Relaxed point defects in Ni7PtSi8 (P-1)

Each is one defect in a periodic cell, named by the atoms that it adds and removes. Nearby atoms may have rearranged, and its site needn't be the most stable one. Unless it was free, the lattice is the bulk crystal's, which may come from another functional.

Rh in place of one Ni atom (Ni27Pt4RhSi32), relaxed in r2SCAN:
64
Lattice="-4.1587 3.8313 -6.7451 4.1483 -3.8359 -6.7494 -7.0043 -7.6241 -0.0017" pbc="T T T"
Si -6.731 -6.679 -12.615
Si -3.332 -2.805 -12.648
Si -3.805 -4.827 -10.968
Ni -2.577 -1.195 -10.962
Ni -1.314 1.153 -10.954
Ni -6.065 -5.047 -10.92
Ni -4.806 -2.666 -10.909
Si -0.302 -0.952 -10.92
Si -2.892 0.43 -9.352
Ni -5.696 -8.797 -9.312
Si -2.258 -7.216 -9.345
Si -6.719 -6.626 -9.266
Ni -4.461 -6.413 -9.304
Ni -2.188 -4.977 -9.293
Si 1.284 -3.451 -9.275
Si -6.383 -3.432 -9.28
Si -3.2 -2.875 -9.316
Ni -0.923 -2.618 -9.272
Si -4.24 -8.04 -7.674
Si -3.812 -4.765 -7.656
Si -4.897 -0.383 -7.676
Pt -1.899 -8.85 -7.606
Ni -0.628 -6.471 -7.649
Ni -6.087 -4.995 -7.617
Ni 1.59 -5.022 -7.617
Si -8.306 -4.172 -7.587
Si -0.609 -4.19 -7.6
Ni -4.852 -2.659 -7.611
Ni 2.824 -2.694 -7.603
Pt -2.562 -1.189 -7.596
Si -0.198 -1.005 -7.595
Ni -1.312 1.195 -7.617
Si -6.838 -6.61 -5.901
Pt -4.497 -6.463 -5.901
Rh -2.175 -4.965 -5.894
Ni -9.828 -4.939 -5.893
Si 1.308 -3.455 -5.911
Si -6.361 -3.435 -5.909
Si -3.254 -2.815 -5.863
Ni -8.588 -2.607 -5.885
Ni -0.913 -2.592 -5.886
Ni -6.364 -1.178 -5.876
Ni 1.288 -1.202 -5.875
Pt -5.116 1.208 -5.901
Si -2.133 -7.296 -5.815
Si -2.777 0.41 -5.822
Ni -6.1 -4.997 -4.212
Si -8.299 -4.169 -4.218
Si -0.599 -4.189 -4.213
Ni -4.832 -2.641 -4.199
Ni -2.566 -1.209 -4.184
Si -0.305 -1.004 -4.221
Ni -1.323 1.174 -4.181
Si -4.118 -8.063 -4.144
Si -3.836 -4.755 -4.15
Si -4.773 -0.401 -4.139
Si -6.708 -6.686 -2.582
Ni -2.184 -4.984 -2.57
Ni -0.944 -2.592 -2.566
Ni -5.691 -8.785 -2.544
Ni -4.427 -6.438 -2.535
Si -3.198 -2.807 -2.538
Si -3.686 -4.814 -0.853
Si -0.271 -0.956 -0.88

Rh in place of one Pt atom (Ni28Pt3RhSi32), relaxed in r2SCAN:
64
Lattice="-4.1587 3.8313 -6.7451 4.1483 -3.8359 -6.7494 -7.0043 -7.6241 -0.0017" pbc="T T T"
Si -6.736 -6.677 -12.615
Si -3.326 -2.804 -12.645
Si -3.804 -4.814 -10.964
Ni -1.326 1.154 -10.954
Ni -6.064 -5.03 -10.934
Ni -4.823 -2.643 -10.924
Ni -2.591 -1.192 -10.948
Si -0.309 -0.953 -10.917
Si -2.247 -7.217 -9.356
Ni -5.698 -8.799 -9.307
Si -6.714 -6.62 -9.276
Ni -4.456 -6.414 -9.313
Ni -2.197 -4.974 -9.287
Si 1.279 -3.459 -9.283
Si -6.379 -3.428 -9.274
Si -3.204 -2.845 -9.297
Ni -0.92 -2.629 -9.285
Si -2.891 0.404 -9.309
Si -4.241 -8.034 -7.673
Si -4.825 -0.395 -7.667
Pt -1.902 -8.837 -7.597
Ni -0.654 -6.446 -7.622
Ni -6.082 -5 -7.611
Ni 1.572 -5.018 -7.611
Si -3.789 -4.771 -7.629
Si -8.31 -4.176 -7.586
Si -0.655 -4.182 -7.587
Ni -4.846 -2.674 -7.601
Ni 2.814 -2.692 -7.603
Rh -2.552 -1.207 -7.598
Si -0.234 -1.015 -7.596
Ni -1.302 1.187 -7.62
Ni -5.711 -8.821 -5.888
Si -6.821 -6.623 -5.901
Pt -4.46 -6.436 -5.898
Ni -2.177 -4.956 -5.894
Ni -9.835 -4.947 -5.894
Si 1.286 -3.457 -5.903
Si -6.37 -3.431 -5.908
Si -3.224 -2.831 -5.892
Ni -8.593 -2.607 -5.881
Ni -0.931 -2.631 -5.881
Ni -6.364 -1.171 -5.877
Si -2.774 0.379 -5.869
Pt -5.116 1.21 -5.899
Si -2.121 -7.236 -5.824
Ni -6.087 -5.004 -4.219
Si -3.801 -4.747 -4.177
Si -8.298 -4.181 -4.223
Si -0.637 -4.191 -4.218
Ni -4.819 -2.651 -4.212
Ni -2.557 -1.215 -4.203
Si -0.298 -1.016 -4.226
Ni -1.324 1.163 -4.188
Si -4.118 -8.06 -4.142
Si -4.765 -0.409 -4.146
Si -6.707 -6.682 -2.579
Ni -2.185 -4.973 -2.558
Ni -0.949 -2.597 -2.559
Ni -5.698 -8.795 -2.543
Ni -4.425 -6.433 -2.532
Si -3.206 -2.796 -2.529
Si -0.284 -0.957 -0.881
Si -3.689 -4.814 -0.848

Rh in place of one Si atom (Ni28Pt4RhSi31), relaxed in r2SCAN:
64
Lattice="-4.1587 3.8313 -6.7451 4.1483 -3.8359 -6.7494 -7.0043 -7.6241 -0.0017" pbc="T T T"
Si -3.341 -2.783 -12.653
Si -6.786 -6.632 -12.591
Si -3.806 -4.817 -10.99
Ni -2.611 -1.185 -10.955
Ni -6.062 -5.036 -10.895
Ni -4.839 -2.65 -10.927
Si -0.334 -0.968 -10.871
Ni -1.25 1.128 -10.809
Ni -5.461 -8.816 -9.661
Ni -4.431 -6.401 -9.352
Ni -1 -2.682 -9.395
Si -2.264 -7.22 -9.348
Ni -2.218 -4.984 -9.29
Si 1.24 -3.393 -9.304
Si -3.234 -2.882 -9.322
Si -2.908 0.426 -9.32
Si -6.364 -3.417 -9.245
Si -6.664 -6.815 -9.126
Si -4.449 -8.014 -7.675
Si -4.863 -0.388 -7.666
Ni -1.357 1.238 -7.655
Pt -1.954 -8.808 -7.593
Ni -0.675 -6.399 -7.614
Ni -6.084 -5.012 -7.616
Ni 1.549 -4.981 -7.617
Si -3.799 -4.799 -7.623
Si -8.334 -4.18 -7.586
Si -0.675 -4.066 -7.586
Ni -4.841 -2.675 -7.6
Ni 2.753 -2.662 -7.598
Pt -2.564 -1.197 -7.601
Rh 0.163 -1.137 -7.611
Si -6.79 -6.874 -6.085
Pt -4.457 -6.423 -5.86
Ni -2.187 -4.961 -5.892
Si -6.344 -3.425 -5.937
Si 1.245 -3.416 -5.883
Si -3.236 -2.86 -5.867
Ni -8.612 -2.578 -5.927
Ni -6.369 -1.161 -5.906
Si -2.768 0.402 -5.864
Pt -5.123 1.219 -5.909
Si -2.149 -7.241 -5.809
Ni -9.87 -4.914 -5.844
Ni -0.99 -2.669 -5.777
Ni -5.496 -8.861 -5.533
Si -8.183 -4.147 -4.352
Ni -1.232 1.133 -4.322
Ni -6.07 -4.994 -4.222
Si -3.795 -4.744 -4.158
Si -0.653 -4.217 -4.19
Ni -4.83 -2.659 -4.212
Ni -2.579 -1.202 -4.185
Si -0.327 -1.013 -4.243
Si -4.78 -0.434 -4.178
Si -4.04 -8.034 -4.048
Ni -5.736 -8.763 -2.573
Si -6.753 -6.64 -2.586
Ni -0.967 -2.592 -2.553
Ni -4.443 -6.408 -2.498
Ni -2.2 -4.966 -2.532
Si -3.232 -2.776 -2.517
Si -0.301 -0.924 -0.875
Si -3.742 -4.768 -0.845
